Triclinic Cu4Ge2S2TeSe3 from first principles

This crystal was built from Cu2GeSSe2 (Imm2; itself a constructed crystal) by replacing 25% of the Se by Te in an ordered pattern.

Method
r2SCAN: meta-GGA DFT (VASP), gave the structure
PBEsol: plane-wave DFT (GPAW), relaxed for itself
PET-OMat-S: machine-learned potential, relaxed for itself

Computing times, on virtual CPUs of a shared Intel Xeon server
Method | k-points | One run
r2SCAN (VASP) | 5×5×5 | not given
r2SCAN (GPAW) | 5×5×5 | 6.5 min on 8 CPUs
PBEsol (GPAW) | 5×5×5 | 3 min on 8 CPUs
rMS-RPBEl (VASP) | 5×5×5 | not given
PET-OMat-S | n/a | under 1 s on 1 CPU
One run is the wall time to compute the 12-atom cell from scratch, at fixed geometry with those k-points, plus any analysis of its bands, orbitals and charges, which differs between methods.

The formation energy's elemental references include the S8 molecule. The density of states is a broadened average over interpolated bands, and can be 20% or more from the value at the Fermi level itself.

Structure
The crystal is triclinic (P1). Its primitive cell in POSCAR format:
Cu4Ge2S2TeSe3
1.0
-3.9847 -0.0057 -5.458
-3.981 0.006 5.4552
-1.9926 5.8726 -2.7228
S Cu Ge Te Se
2 4 2 1 3
Direct
0.6276 0.878 0.9996
0.1158 0.373 0.0072
0.8378 0.5021 0.3174
0.3453 0.0055 0.2986
0.6782 0.0095 0.6854
0.1508 0.4784 0.6855
0.9901 0.003 0.0148
0.4983 0.5014 0
0.3021 0.8714 0.6544
0.7908 0.3792 0.6622
0.9558 0.8757 0.3414
0.456 0.3742 0.3336

Properties
Method | Formation energy (eV/atom) | Volume per atom (Å³) | Bulk modulus (GPa) | Density of states within 0.4 eV of E_F (states/eV per atom)
r2SCAN | −0.276 | 21.28 | n/a | 0.26
PBEsol | −0.225 | 20.97 | n/a | 0.28
PET-OMat-S | −0.223 | 21.92 | 61 | n/a

It has no band gap in r2SCAN.

Stability
At 0 K, PET-OMat-S finds no imaginary vibration at the zone centre. Its r2SCAN energy of mixing from Cu2GeSSe2 and Cu2GeSTe2 in the Imm2 structure is +9 meV/atom.